Relaxed structures: Fm-3m MgO(100) on Fddd RuGa2(111)

8 cells of MgO(100) on 3 of RuGa2(111), with [01-1] along [01-1]; the film is strained by +1.6% and −4.8% in the plane and +1.1% along its normal. The learned potential PET-MAD placed the film on the substrate, for up to three pairs of terminations. DFT then relaxed up to 6 Å on each side of the interface, with the rest of the substrate held and the rest of the film rigid, and the same atoms of each slab alone.

The interface (72 Ga, 72 Mg, 72 O and 36 Ru atoms), relaxed in r2SCAN+rVV10:
252
Lattice="-3.5316 4.7906 0 -10.6012 -4.7906 0 0 0 53.76" pbc="T T F"
Ga -8.222 -1.679 6.555
Ga -7.043 3.112 6.555
Ga -2.332 3.112 6.555
Ga -10.278 0.529 7.149
Ga -5.567 0.529 7.149
Ga -0.856 0.529 7.149
Ru -10.583 -1.922 7.585
Ru -5.872 -1.922 7.585
Ru -4.692 2.869 7.585
Ru -12.929 -0.054 8.624
Ru -8.218 -0.054 8.624
Ru -3.507 -0.054 8.624
Ga -8.207 -2.642 8.869
Ga -7.028 2.149 8.869
Ga -2.317 2.149 8.869
Ga -10.585 -0.572 9.704
Ga -5.875 -0.572 9.704
Ga -4.695 4.219 9.704
Ga -10.548 -3.131 10.059
Ga -9.368 1.66 10.059
Ga -4.657 1.66 10.059
Ga -12.918 -1.174 10.977
Ga -8.207 -1.174 10.977
Ga -3.496 -1.174 10.977
Ru -11.751 1.074 11.317
Ru -7.04 1.074 11.317
Ru -2.329 1.074 11.317
Ru -10.588 -1.757 12.206
Ru -5.877 -1.757 12.206
Ru -4.698 3.034 12.206
Ga -10.607 -4.293 12.505
Ga -9.428 0.498 12.505
Ga -4.717 0.498 12.505
Ga -8.252 -2.332 13.428
Ga -7.072 2.459 13.428
Ga -2.361 2.459 13.428
Ga -11.749 -0.09 13.754
Ga -7.038 -0.09 13.754
Ga -2.327 -0.09 13.754
Ga -10.573 -2.92 14.677
Ga -9.393 1.87 14.677
Ga -4.683 1.871 14.677
Ru -9.412 -0.665 14.976
Ru -4.701 -0.665 14.976
Ru -3.522 4.125 14.976
Ru -8.236 -3.495 15.899
Ru -7.057 1.295 15.899
Ru -2.346 1.295 15.899
Ga -11.786 -1.241 16.198
Ga -7.075 -1.241 16.198
Ga -5.896 3.55 16.198
Ga -10.61 -4.071 17.121
Ga -9.431 0.72 17.121
Ga -4.72 0.72 17.121
Ga -9.397 -1.829 17.447
Ga -4.686 -1.829 17.447
Ga -3.506 2.962 17.447
Ga -11.752 0.132 18.37
Ga -7.041 0.132 18.37
Ga -2.33 0.132 18.37
Ru -11.771 -2.404 18.669
Ru -7.06 -2.404 18.669
Ru -5.881 2.386 18.669
Ru -9.415 -0.444 19.592
Ru -4.704 -0.444 19.592
Ru -3.525 4.347 19.592
Ga -9.434 -2.98 19.89
Ga -8.255 1.811 19.89
Ga -3.544 1.811 19.89
Ga -11.79 -1.019 20.814
Ga -7.079 -1.019 20.814
Ga -2.368 -1.019 20.814
Ga -10.576 1.223 21.14
Ga -5.865 1.223 21.14
Ga -1.154 1.223 21.14
Ga -9.4 -1.607 22.063
Ga -4.689 -1.607 22.063
Ga -3.51 3.183 22.063
Ru -9.419 -4.143 22.361
Ru -8.239 0.648 22.361
Ru -3.528 0.648 22.361
Ru -11.769 -2.171 23.259
Ru -7.057 -2.172 23.264
Ru -5.874 2.622 23.267
Ga -10.608 0.084 23.601
Ga -5.893 0.095 23.618
Ga -1.193 0.072 23.573
Ga -9.439 -2.752 24.497
Ga -8.24 2.019 24.495
Ga -3.585 2.014 24.503
Ga -12.928 -0.544 24.833
Ga -8.218 -0.548 24.853
Ga -3.49 -0.55 24.879
Ga -1.188 1.558 25.632
Ga -10.605 1.567 25.716
Ga -5.874 1.565 25.805
Ru -10.61 -1.053 26.022
Ru -5.864 -1.048 25.965
Ru -4.649 3.767 25.997
Ru -9.357 -3.926 26.934
Ru -8.23 0.848 26.925
Ru -3.53 0.833 26.988
Ga -3.838 -1.623 27.422
Ga -2.526 3.174 27.371
Ga -8.536 -1.594 27.459
Ga -1.105 0.691 27.915
Ga -10.517 0.609 28.019
Ga -6.016 0.366 28.059
O -6.356 0.113 30.144
Mg -8.379 0.445 30.126
O -10.421 0.692 30.114
Mg -8.92 -3.797 30.192
Mg -6.618 -1.978 30.315
O -8.618 -1.674 30.288
Mg -10.634 -1.45 30.339
O -10.878 -3.494 30.381
O -12.606 -1.099 30.383
Mg -4.352 -0.169 30.36
Mg -2.268 1.614 30.386
Mg -6.178 2.272 30.403
O -8.174 2.521 30.39
Mg -3.983 3.961 30.437
O -2.412 -0.495 30.457
O -4.225 1.913 30.476
O -8.832 -3.773 32.44
O -6.643 -1.986 32.424
Mg -8.625 -1.684 32.418
O -8.404 0.405 32.406
Mg -10.83 -3.488 32.484
O -10.603 -1.37 32.451
Mg -12.595 -1.08 32.477
Mg -2.44 -0.48 32.516
O -4.446 -0.194 32.497
Mg -6.422 0.115 32.496
Mg -10.39 0.705 32.463
O -2.215 1.613 32.526
Mg -4.207 1.903 32.518
O -6.204 2.184 32.509
Mg -8.184 2.5 32.458
O -3.978 4.008 32.533
Mg -8.844 -3.777 34.589
O -10.825 -3.474 34.605
Mg -6.642 -1.988 34.594
O -8.622 -1.682 34.584
Mg -10.607 -1.387 34.594
O -12.589 -1.078 34.607
O -2.445 -0.491 34.616
Mg -4.432 -0.193 34.606
O -6.425 0.102 34.598
Mg -8.407 0.407 34.592
O -10.387 0.713 34.582
Mg -2.217 1.613 34.608
O -4.211 1.903 34.62
Mg -6.2 2.206 34.608
O -8.192 2.498 34.596
Mg -3.981 4.005 34.611
O -8.847 -3.782 36.722
Mg -10.834 -3.482 36.722
O -6.638 -1.985 36.722
Mg -8.625 -1.686 36.722
O -10.613 -1.387 36.722
Mg -12.6 -1.087 36.722
Mg -2.442 -0.488 36.722
O -4.429 -0.189 36.722
Mg -6.417 0.11 36.722
O -8.404 0.41 36.722
Mg -10.391 0.709 36.722
O -2.22 1.608 36.722
Mg -4.208 1.907 36.722
O -6.195 2.206 36.722
Mg -8.182 2.506 36.722
O -3.986 4.003 36.722
Mg -8.847 -3.782 38.839
O -10.834 -3.482 38.839
Mg -6.638 -1.985 38.839
O -8.625 -1.686 38.839
Mg -10.613 -1.387 38.839
O -12.6 -1.087 38.839
O -2.442 -0.488 38.839
Mg -4.429 -0.189 38.839
O -6.417 0.11 38.839
Mg -8.404 0.41 38.839
O -10.391 0.709 38.839
Mg -2.22 1.608 38.839
O -4.208 1.907 38.839
Mg -6.195 2.206 38.839
O -8.182 2.506 38.839
Mg -3.986 4.003 38.839
O -8.847 -3.782 40.955
Mg -10.834 -3.482 40.955
O -6.638 -1.985 40.955
Mg -8.625 -1.686 40.955
O -10.613 -1.387 40.955
Mg -12.6 -1.087 40.955
Mg -2.442 -0.488 40.955
O -4.429 -0.189 40.955
Mg -6.417 0.11 40.955
O -8.404 0.41 40.955
Mg -10.391 0.709 40.955
O -2.22 1.608 40.955
Mg -4.208 1.907 40.955
O -6.195 2.206 40.955
Mg -8.182 2.506 40.955
O -3.986 4.003 40.955
Mg -8.848 -3.783 43.074
O -10.836 -3.484 43.056
Mg -6.639 -1.987 43.074
O -8.627 -1.687 43.056
Mg -10.614 -1.388 43.074
O -12.602 -1.089 43.056
O -2.443 -0.49 43.056
Mg -4.43 -0.191 43.074
O -6.418 0.109 43.056
Mg -8.405 0.408 43.074
O -10.393 0.708 43.056
Mg -2.222 1.606 43.074
O -4.209 1.906 43.056
Mg -6.196 2.205 43.074
O -8.184 2.504 43.056
Mg -3.987 4.001 43.074
O -8.85 -3.785 45.168
Mg -10.837 -3.484 45.186
O -6.641 -1.988 45.168
Mg -8.628 -1.687 45.186
O -10.616 -1.39 45.168
Mg -12.602 -1.089 45.186
Mg -2.444 -0.49 45.186
O -4.432 -0.192 45.168
Mg -6.419 0.109 45.186
O -8.407 0.407 45.168
Mg -10.394 0.708 45.186
O -2.223 1.605 45.168
Mg -4.21 1.906 45.186
O -6.198 2.203 45.168
Mg -8.185 2.504 45.186
O -3.989 4 45.168
Mg -8.85 -3.785 47.294
O -10.837 -3.486 47.307
Mg -6.641 -1.989 47.294
O -8.628 -1.69 47.307
Mg -10.615 -1.39 47.294
O -12.603 -1.091 47.307
O -2.445 -0.492 47.307
Mg -4.432 -0.193 47.294
O -6.419 0.107 47.307
Mg -8.407 0.406 47.294
O -10.394 0.706 47.307
Mg -2.223 1.604 47.294
O -4.21 1.903 47.307
Mg -6.198 2.203 47.294
O -8.185 2.502 47.307
Mg -3.989 3.999 47.294

The strained slab of Fm-3m MgO(100) alone (72 Mg and 72 O atoms), relaxed in r2SCAN+rVV10:
144
Lattice="-3.5316 4.7906 0 -10.6012 -4.7906 0 0 0 30.24" pbc="T T F"
O -10.836 -3.483 6.615
O -8.627 -1.687 6.615
O -12.602 -1.088 6.615
O -2.444 -0.489 6.615
O -6.419 0.11 6.615
O -10.393 0.708 6.615
O -4.21 1.906 6.615
O -8.184 2.505 6.615
Mg -8.849 -3.783 6.654
Mg -6.64 -1.986 6.654
Mg -10.615 -1.387 6.654
Mg -4.431 -0.19 6.654
Mg -8.406 0.409 6.654
Mg -2.223 1.607 6.654
Mg -6.197 2.206 6.654
Mg -3.988 4.002 6.654
O -8.849 -3.783 8.763
Mg -10.836 -3.483 8.756
O -6.64 -1.986 8.763
Mg -8.627 -1.687 8.756
O -10.615 -1.387 8.763
Mg -12.602 -1.088 8.756
Mg -2.444 -0.489 8.756
O -4.431 -0.19 8.763
Mg -6.419 0.11 8.756
O -8.406 0.409 8.763
Mg -10.393 0.709 8.756
O -2.222 1.607 8.763
Mg -4.21 1.906 8.756
O -6.197 2.206 8.763
Mg -8.184 2.505 8.756
O -3.988 4.002 8.763
Mg -8.849 -3.782 10.882
O -10.836 -3.483 10.882
Mg -6.64 -1.986 10.882
O -8.627 -1.686 10.882
Mg -10.614 -1.387 10.882
O -12.602 -1.088 10.882
O -2.444 -0.489 10.882
Mg -4.431 -0.189 10.882
O -6.418 0.11 10.882
Mg -8.406 0.409 10.882
O -10.393 0.709 10.882
Mg -2.222 1.607 10.882
O -4.21 1.906 10.882
Mg -6.197 2.206 10.882
O -8.184 2.505 10.882
Mg -3.988 4.002 10.882
O -8.849 -3.782 13.004
Mg -10.836 -3.483 13.004
O -6.64 -1.986 13.004
Mg -8.627 -1.686 13.004
O -10.614 -1.387 13.004
Mg -12.602 -1.087 13.004
Mg -2.444 -0.489 13.004
O -4.431 -0.189 13.004
Mg -6.418 0.11 13.004
O -8.405 0.41 13.004
Mg -10.393 0.709 13.004
O -2.222 1.607 13.004
Mg -4.209 1.907 13.004
O -6.197 2.206 13.004
Mg -8.184 2.506 13.004
O -3.988 4.003 13.004
Mg -8.849 -3.782 15.12
O -10.836 -3.483 15.12
Mg -6.64 -1.986 15.12
O -8.627 -1.686 15.12
Mg -10.614 -1.387 15.12
O -12.602 -1.087 15.12
O -2.444 -0.489 15.12
Mg -4.431 -0.189 15.12
O -6.418 0.11 15.12
Mg -8.405 0.41 15.12
O -10.393 0.709 15.12
Mg -2.222 1.607 15.12
O -4.209 1.907 15.12
Mg -6.197 2.206 15.12
O -8.184 2.506 15.12
Mg -3.988 4.003 15.12
O -8.849 -3.782 17.236
Mg -10.836 -3.483 17.236
O -6.64 -1.986 17.236
Mg -8.627 -1.686 17.236
O -10.614 -1.387 17.236
Mg -12.602 -1.087 17.236
Mg -2.444 -0.489 17.236
O -4.431 -0.189 17.236
Mg -6.418 0.11 17.236
O -8.405 0.41 17.236
Mg -10.393 0.709 17.236
O -2.222 1.607 17.236
Mg -4.209 1.907 17.236
O -6.197 2.206 17.236
Mg -8.184 2.506 17.236
O -3.988 4.003 17.236
O -10.838 -3.484 19.337
O -8.629 -1.688 19.337
O -12.603 -1.089 19.337
O -2.445 -0.49 19.337
O -6.42 0.109 19.337
O -10.394 0.708 19.337
O -4.211 1.905 19.337
O -8.186 2.504 19.337
Mg -8.85 -3.784 19.356
Mg -6.641 -1.987 19.356
Mg -10.616 -1.388 19.356
Mg -4.432 -0.191 19.356
Mg -8.407 0.408 19.356
Mg -2.223 1.606 19.356
Mg -6.198 2.205 19.356
Mg -3.989 4.001 19.356
O -8.852 -3.785 21.449
O -6.643 -1.989 21.449
O -10.617 -1.39 21.449
O -4.434 -0.192 21.449
O -8.409 0.407 21.449
O -2.225 1.604 21.449
O -6.2 2.203 21.449
O -3.991 4 21.449
Mg -10.838 -3.484 21.468
Mg -8.63 -1.688 21.468
Mg -12.604 -1.089 21.468
Mg -2.446 -0.49 21.468
Mg -6.421 0.109 21.468
Mg -10.395 0.708 21.468
Mg -4.212 1.905 21.468
Mg -8.187 2.504 21.468
Mg -8.851 -3.786 23.575
O -10.839 -3.486 23.589
Mg -6.642 -1.989 23.575
O -8.63 -1.69 23.589
Mg -10.617 -1.39 23.575
O -12.604 -1.091 23.589
O -2.446 -0.492 23.589
Mg -4.434 -0.193 23.575
O -6.421 0.106 23.589
Mg -8.408 0.406 23.575
O -10.396 0.705 23.589
Mg -2.225 1.604 23.575
O -4.212 1.903 23.589
Mg -6.199 2.203 23.575
O -8.187 2.502 23.589
Mg -3.991 3.999 23.575
